Relaxed structures from a DFT study of these cases:
- tetrakis(dimethylamido)hafnium adsorbed on a full inhibitor layer of ethanethiol (bound by EtSH → C2H5S* + ½ H2; 6.1 per nm²) on bare Cu(111)
- the reaction [C2H5S]* + Hf(NMe2)4 → NMe2* + [C2H5S]Hf(NMe2)3 (Hf(NMe2)4 = tetrakis(dimethylamido)hafnium) at a full inhibitor layer of ethanethiol (bound by EtSH → C2H5S* + ½ H2; 6.1 per nm²) on bare Cu(111)
- tetrakis(dimethylamido)hafnium adsorbed on a full inhibitor layer of ethanethiol (bound by EtSH → C2H5S* + ½ H2; 6.1 per nm²), less one molecule per cell, on bare Cu(111)
- the reaction Hf(NMe2)4 → C8H23HfN4* + H* (by C-H scission; Hf(NMe2)4 = tetrakis(dimethylamido)hafnium) at a full inhibitor layer of ethanethiol (bound by EtSH → C2H5S* + ½ H2; 6.1 per nm²), less one molecule per cell, on bare Cu(111)
- the reaction [C2H5S]* + Hf(NMe2)4 → NMe2* + [C2H5S]Hf(NMe2)3 (Hf(NMe2)4 = tetrakis(dimethylamido)hafnium) at a full inhibitor layer of ethanethiol (bound by EtSH → C2H5S* + ½ H2; 6.1 per nm²), less one molecule per cell, on bare Cu(111)
- the reaction Hf(NMe2)4 → Hf(NMe2)3* + NMe2* (Hf(NMe2)4 = tetrakis(dimethylamido)hafnium) at a full inhibitor layer of ethanethiol (bound by EtSH → C2H5S* + ½ H2; 6.1 per nm²), less one molecule per cell, on bare Cu(111)

They can include metastable forms and reference structures, such as a clean host or a free molecule. Learned potentials proposed many of the starting structures, and made any amorphous part.

A slab (C16Cu108H40S8), relaxed in r2SCAN+rVV10 with the first 54 atoms held:
172
Lattice="13.0813 0 0 -6.5407 11.3288 0 0 0 25" pbc="T T F"
Cu 2.907 0 6
Cu 7.267 0 6
Cu 11.628 0 6
Cu 0.727 1.259 6
Cu 5.087 1.259 6
Cu 9.448 1.259 6
Cu -1.454 2.518 6
Cu 2.907 2.518 6
Cu 7.267 2.518 6
Cu 0.727 3.776 6
Cu 5.087 3.776 6
Cu 9.448 3.776 6
Cu -1.454 5.035 6
Cu 2.907 5.035 6
Cu 7.267 5.035 6
Cu -3.634 6.294 6
Cu 0.727 6.294 6
Cu 5.087 6.294 6
Cu -1.454 7.553 6
Cu 2.907 7.553 6
Cu 7.267 7.553 6
Cu -3.634 8.811 6
Cu 0.727 8.811 6
Cu 5.087 8.811 6
Cu -5.814 10.07 6
Cu -1.453 10.07 6
Cu 2.907 10.07 6
Cu 1.454 0 8.056
Cu 5.814 0 8.056
Cu 10.174 0 8.056
Cu -0.727 1.259 8.056
Cu 3.634 1.259 8.056
Cu 7.994 1.259 8.056
Cu 1.454 2.518 8.056
Cu 5.814 2.518 8.056
Cu 10.174 2.518 8.056
Cu -0.727 3.776 8.056
Cu 3.634 3.776 8.056
Cu 7.994 3.776 8.056
Cu -2.907 5.035 8.056
Cu 1.454 5.035 8.056
Cu 5.814 5.035 8.056
Cu -0.727 6.294 8.056
Cu 3.634 6.294 8.056
Cu 7.994 6.294 8.056
Cu -2.907 7.553 8.056
Cu 1.454 7.553 8.056
Cu 5.814 7.553 8.056
Cu -5.087 8.811 8.056
Cu -0.727 8.811 8.056
Cu 3.634 8.811 8.056
Cu -2.907 10.07 8.056
Cu 1.454 10.07 8.056
Cu 5.814 10.07 8.056
Cu 8.725 0.005 10.085
Cu 2.165 1.238 10.13
Cu 6.508 1.259 10.107
Cu 10.895 1.259 10.127
Cu 0.002 2.518 10.131
Cu 4.344 2.507 10.082
Cu 8.71 2.522 10.097
Cu 2.172 3.745 10.112
Cu 6.536 3.765 10.123
Cu 10.909 3.751 10.115
Cu 0.011 5.024 10.099
Cu 4.349 5.027 10.089
Cu 8.708 5.016 10.119
Cu -2.173 6.299 10.07
Cu 2.178 6.312 10.109
Cu 6.543 6.294 10.125
Cu 0.016 7.532 10.117
Cu 4.356 7.528 10.115
Cu 8.707 7.545 10.098
Cu -2.205 8.812 10.124
Cu 2.158 8.8 10.109
Cu 6.517 8.781 10.114
Cu -4.35 10.064 10.101
Cu -0.008 10.054 10.085
Cu 4.369 10.056 10.083
Cu -2.175 11.295 10.102
Cu 6.536 11.317 10.086
Cu 7.265 0 12.07
Cu 5.052 1.233 12.143
Cu 5.027 3.728 12.102
Cu 2.887 5.046 12.084
Cu -1.458 5.067 12.09
Cu -3.585 6.277 12.089
Cu 5.072 6.283 12.146
Cu -1.454 7.53 12.092
Cu -5.805 10.055 12.072
Cu 2.894 10.105 12.073
Cu 5.068 11.273 12.121
Cu 0.742 1.225 12.162
Cu 9.435 1.265 12.164
Cu 2.893 2.549 12.163
Cu 7.197 2.468 12.162
Cu -1.449 2.587 12.198
Cu 0.738 3.773 12.201
Cu 9.502 3.802 12.174
Cu 7.355 5.04 12.173
Cu 0.732 6.326 12.199
Cu 7.266 7.545 12.204
Cu 2.887 7.569 12.181
Cu -3.613 8.796 12.2
Cu 0.745 8.805 12.185
Cu 5.096 8.829 12.166
Cu -1.45 10.054 12.195
Cu -3.62 11.258 12.156
S -0.722 1.294 13.902
S 8.584 2.507 13.938
S 5.866 5.023 13.851
S 3.411 1.277 13.963
S 4.059 8.15 14.032
S 0.837 5.065 14.071
S -4.728 8.244 14.083
S -0.286 9.499 14.061
H 2.64 10.062 14.435
H -1.822 7.658 14.497
H 6.631 9.885 14.564
H 3.005 5.845 14.814
H 5.334 2.379 14.926
H 2.9 4.074 14.855
H -4.826 10.501 14.911
H 8.068 0.419 15.004
C -5.491 9.643 15.029
H 5.449 0.607 15.061
C 2.376 5.001 15.102
C -1.101 8.212 15.108
C 3.339 9.496 15.054
H 9.768 0.882 15.233
C 4.79 1.469 15.192
H 0.805 2.637 15.155
H 6.218 6.928 15.22
C 8.738 1.236 15.275
H 4.166 10.156 15.329
H -0.321 7.514 15.416
C 0.092 1.87 15.459
H 8.278 5.504 15.506
C 6.156 5.87 15.466
H 0.643 1.013 15.85
H 1.821 8.262 15.944
H -2.558 9.57 15.921
H -1.49 3.233 15.991
C 7.406 5.366 16.148
H 5.251 5.7 16.054
C -1.789 8.88 16.278
C 2.634 8.917 16.262
C -0.939 2.399 16.432
H 7.326 4.309 16.394
C 7.402 9.278 16.49
C 4.208 1.534 16.59
C 8.393 1.808 16.633
C 2.013 5.066 16.573
H 6.673 8.475 16.61
H 11.429 1.623 16.715
H 7.351 2.13 16.668
H 3.531 2.384 16.698
H 3.652 0.625 16.828
H 1.462 5.98 16.804
H 9.026 2.66 16.882
H 1.395 4.218 16.871
H -2.27 8.129 16.911
H 3.322 8.337 16.882
H -4.74 8.957 16.944
H -1.077 9.444 16.886
H 2.207 9.717 16.873
H 7.035 10.148 17.044
H 7.568 5.928 17.074
H 2.921 5.057 17.184
H 5.011 1.641 17.327
H -0.449 2.753 17.344
H 8.535 1.04 17.4

A slab (C16Cu108H41NS7), relaxed in r2SCAN+rVV10 with the first 54 atoms held:
173
Lattice="13.0813 0 0 -6.5407 11.3288 0 0 0 30" pbc="T T F"
Cu 2.907 0 6
Cu 7.267 0 6
Cu 11.628 0 6
Cu 0.727 1.259 6
Cu 5.087 1.259 6
Cu 9.448 1.259 6
Cu -1.454 2.518 6
Cu 2.907 2.518 6
Cu 7.267 2.518 6
Cu 0.727 3.776 6
Cu 5.087 3.776 6
Cu 9.448 3.776 6
Cu -1.454 5.035 6
Cu 2.907 5.035 6
Cu 7.267 5.035 6
Cu -3.634 6.294 6
Cu 0.727 6.294 6
Cu 5.087 6.294 6
Cu -1.454 7.553 6
Cu 2.907 7.553 6
Cu 7.267 7.553 6
Cu -3.634 8.811 6
Cu 0.727 8.811 6
Cu 5.087 8.811 6
Cu -5.814 10.07 6
Cu -1.453 10.07 6
Cu 2.907 10.07 6
Cu 1.454 0 8.056
Cu 5.814 0 8.056
Cu 10.174 0 8.056
Cu -0.727 1.259 8.056
Cu 3.634 1.259 8.056
Cu 7.994 1.259 8.056
Cu 1.454 2.518 8.056
Cu 5.814 2.518 8.056
Cu 10.174 2.518 8.056
Cu -0.727 3.776 8.056
Cu 3.634 3.776 8.056
Cu 7.994 3.776 8.056
Cu -2.907 5.035 8.056
Cu 1.454 5.035 8.056
Cu 5.814 5.035 8.056
Cu -0.727 6.294 8.056
Cu 3.634 6.294 8.056
Cu 7.994 6.294 8.056
Cu -2.907 7.553 8.056
Cu 1.454 7.553 8.056
Cu 5.814 7.553 8.056
Cu -5.087 8.811 8.056
Cu -0.727 8.811 8.056
Cu 3.634 8.811 8.056
Cu -2.907 10.07 8.056
Cu 1.454 10.07 8.056
Cu 5.814 10.07 8.056
Cu 8.726 -0.001 10.11
Cu 2.19 1.241 10.122
Cu 6.54 1.243 10.12
Cu 10.885 1.259 10.115
Cu -0.007 2.496 10.079
Cu 4.368 2.52 10.11
Cu 8.733 2.535 10.126
Cu 2.178 3.741 10.09
Cu 6.518 3.751 10.092
Cu -0.055 5.012 10.125
Cu 4.349 5.02 10.103
Cu 8.719 5.005 10.081
Cu -2.161 6.274 10.139
Cu 2.168 6.294 10.09
Cu 6.512 6.291 10.088
Cu -0.003 7.548 10.088
Cu 4.355 7.519 10.109
Cu 8.706 7.546 10.061
Cu -2.192 8.781 10.114
Cu 2.171 8.805 10.142
Cu 6.519 8.814 10.117
Cu -4.36 10.061 10.103
Cu 0.023 10.065 10.117
Cu 4.349 10.061 10.075
Cu -2.173 11.31 10.074
Cu 6.552 11.306 10.099
Cu 10.901 3.747 10.203
Cu 9.405 6.309 12.025
Cu 5.102 1.243 12.13
Cu 0.806 1.25 12.121
Cu 7.261 2.577 12.115
Cu 0.73 3.774 12.095
Cu 2.856 5.017 12.089
Cu 7.268 5.035 12.064
Cu 0.701 6.234 12.096
Cu 7.225 7.494 12.096
Cu -3.611 8.774 12.143
Cu 5.066 8.794 12.132
Cu -1.441 10.053 12.079
Cu 2.912 10.129 12.144
Cu -3.593 11.237 12.134
Cu 5.072 11.288 12.078
Cu 9.482 1.305 12.165
Cu -1.381 2.443 12.203
Cu 2.911 2.593 12.164
Cu 5.099 3.77 12.208
Cu 5.082 6.267 12.211
Cu 2.876 7.437 12.158
Cu -1.446 7.496 12.188
Cu 0.744 8.776 12.191
Cu 7.248 10.09 12.174
Cu 0.715 11.29 12.182
Cu 9.436 3.849 12.298
Cu -1.438 4.955 12.382
S 3.582 1.244 13.873
S 8.064 1.154 13.926
S 3.53 8.76 13.876
S -5.043 8.885 13.906
S -0.393 1.221 14
N 10.361 4.634 13.951
H -3.214 6.722 13.995
S -0.522 8.439 14.05
S 4.967 5.011 14.114
H 10.726 2.648 14.601
H 7.236 4.327 14.626
C -3.096 5.856 14.658
H 7.004 6.072 14.839
H -0.128 6.212 14.909
H 1.362 7.171 14.867
H 5.519 2.051 15.047
H 1.446 2.412 14.98
H -0.022 3.403 14.979
C 10.409 3.612 14.991
C 6.569 5.091 15.039
H 5.461 7.88 15.009
C 0.306 7.187 15.144
C 0.378 2.411 15.201
H 9.046 5.725 15.21
H -3.155 9.63 15.205
H 5.226 0.33 15.35
H 9.902 0.517 15.347
C 4.756 1.314 15.303
C 4.715 8.622 15.295
H 2.118 10.587 15.258
C 8.828 0.326 15.402
H 9.413 3.486 15.444
H -2.321 6.138 15.387
H 5.203 9.596 15.372
C -4.231 9.659 15.384
H -4.562 10.699 15.386
H -1.987 3.912 15.8
H 3.505 7.249 16.435
H 3.562 2.665 16.487
C 6.344 4.881 16.523
C 4.018 1.677 16.574
C 0.096 1.974 16.622
C 0.114 7.565 16.598
H -4.304 7.876 16.606
C 3.977 8.227 16.556
C -4.622 8.919 16.645
H 7.147 0.609 16.731
C 8.213 0.835 16.688
H 5.923 3.894 16.723
H 0.507 0.979 16.811
H 3.232 0.954 16.801
H -0.976 1.938 16.825
H 8.337 1.914 16.796
H 0.539 8.55 16.802
H 7.378 8.939 16.797
H 3.202 8.954 16.81
H 5.658 5.629 16.926
H -0.945 7.594 16.864
H 7.293 4.961 17.062
H 0.61 6.837 17.246
H 0.555 2.671 17.329
H 4.714 1.697 17.418
H 4.677 8.168 17.395
H 8.695 0.351 17.544
H -4.147 9.386 17.514

A molecule (C8H23HfN3S), relaxed in r2SCAN+rVV10:
36
C8H23HfN3S
C -0.239 0.285 -4.193
C 0.487 0.732 -2.938
S -0.673 1.538 -1.752
H 0.464 -0.158 -4.904
H -1.004 -0.455 -3.954
H -0.732 1.129 -4.676
H 0.97 -0.124 -2.459
H 1.264 1.46 -3.176
Hf -0.197 0.271 0.308
C 2.648 1.055 0.42
N 1.463 0.932 1.247
C 1.675 1.424 2.588
H 3.49 0.478 0.828
H 2.457 0.679 -0.593
H 2.973 2.1 0.319
H 0.764 1.318 3.181
H 1.964 2.485 2.591
H 2.474 0.868 3.098
C -2.708 -0.491 2.137
N -1.764 0.43 1.552
C -2.028 1.815 1.904
H -2.469 -1.514 1.842
H -3.737 -0.273 1.816
H -2.692 -0.442 3.235
H -1.29 2.483 1.436
H -3.018 2.144 1.56
H -1.971 1.979 2.989
C -0.944 -2.282 -0.935
N 0.128 -1.657 -0.181
C 1.262 -2.534 -0.001
H -1.78 -1.586 -1.071
H -0.612 -2.589 -1.938
H -1.334 -3.175 -0.426
H 1.685 -2.851 -0.965
H 2.045 -2.028 0.566
H 0.984 -3.446 0.546
